Relaxed point defects in Co5Si2B (I4/mcm)

Each is one defect in a periodic cell, named by the atoms that it adds and removes. Nearby atoms may have rearranged, and its site needn't be the most stable one. Unless it was free, the lattice is the bulk crystal's, which may come from another functional.

Sn in place of one Si atom (B12Co60Si23Sn, net moment 60.4 μB), relaxed in r2SCAN:
96
Lattice="0 -8.551 -4.3432 -8.551 0 -4.3432 0 0 -13.0297" pbc="T T T"
Co -6.796 -7.917 -19.541
B -8.548 -8.545 -18.454
Co -8.478 -4.202 -18.46
Co -1.767 -7.973 -17.369
Si -5.727 -7.115 -17.373
Co -7.924 -6.787 -17.375
Co -3.697 -6.042 -17.369
Co -6.041 -4.904 -17.357
Si -7.099 -2.823 -17.326
B -8.547 -8.522 -16.304
Co -4.27 -8.545 -16.288
B -4.285 -4.279 -16.282
Co -6.788 -7.91 -15.212
Si -2.841 -7.116 -15.202
Co -0.633 -6.817 -15.194
Co -4.906 -6.023 -15.189
Si -7.113 -5.709 -15.193
Co -2.542 -4.908 -15.194
Co -6.03 -3.646 -15.204
Co -3.642 -2.521 -15.197
Co -7.921 -1.754 -15.204
Si -5.712 -1.437 -15.213
B -4.27 -4.272 -14.111
Co -4.284 -0.008 -14.112
Si -1.418 -5.693 -13.08
Si -7.096 -2.82 -13.094
Co -1.751 -7.908 -13.031
Si -5.7 -7.082 -13.025
Co -7.921 -6.763 -13.034
Co -3.633 -6.026 -13.031
Co -6.02 -4.888 -13.041
Co -2.511 -3.649 -13.032
Co -4.892 -2.514 -13.045
Co -0.628 -1.765 -13.014
Si -2.839 -1.451 -13.03
Co -6.789 -0.617 -13.045
B -4.247 -4.271 -11.961
Co -0.019 -4.295 -11.939
Co -8.455 -4.179 -11.935
B -0.003 -0.01 -11.939
Co -6.794 -7.908 -10.855
Si -2.827 -7.102 -10.864
Co -0.622 -6.786 -10.863
Co -4.888 -6.037 -10.865
Co -2.511 -4.897 -10.863
Co -5.955 -3.665 -10.912
Si -1.434 -2.838 -10.85
Co -3.634 -2.512 -10.869
Co -7.94 -1.68 -10.912
Si -5.714 -1.438 -10.887
Si -7.107 -5.693 -10.839
Co -1.748 -0.63 -10.845
Co -4.263 -8.538 -9.78
B -0.005 -8.52 -9.771
B -4.244 -4.28 -9.771
Co -0.026 -4.301 -9.77
Co -4.279 -0.003 -9.772
Co -1.766 -7.893 -8.689
Si -5.711 -7.141 -8.69
Co -7.941 -6.819 -8.682
Co -3.618 -6.041 -8.689
Co -5.923 -4.983 -8.69
Co -2.488 -3.645 -8.69
Sn -7.198 -2.922 -8.701
Co -4.807 -2.493 -8.685
Co -0.612 -1.745 -8.698
Si -2.807 -1.424 -8.682
Co -6.768 -0.531 -8.685
Si -1.411 -5.687 -8.611
Co -4.273 -8.549 -7.6
B -0.005 -8.532 -7.609
B -4.257 -4.281 -7.609
Co -4.28 -0.005 -7.6
Si -2.84 -7.116 -6.504
Co -0.63 -6.818 -6.518
Co -4.903 -6.047 -6.52
Si -7.114 -5.701 -6.534
Co -2.543 -4.905 -6.518
Co -5.972 -3.67 -6.464
Si -1.418 -2.832 -6.496
Co -3.632 -2.518 -6.512
Co -7.946 -1.696 -6.464
Si -5.717 -1.442 -6.482
Co -1.761 -0.613 -6.522
Co -0.216 -4.491 -5.462
B -4.275 -4.28 -5.417
Si -1.531 -5.806 -4.329
Co -2.544 -3.666 -4.338
Co -4.896 -2.525 -4.332
Co -0.708 -1.648 -4.347
Si -2.866 -1.435 -4.347
Co -6.8 -0.621 -4.332
Co -0.198 -4.473 -3.223
Si -1.425 -2.839 -2.191
Co -1.771 -0.628 -2.177
B -0.005 0 -1.074
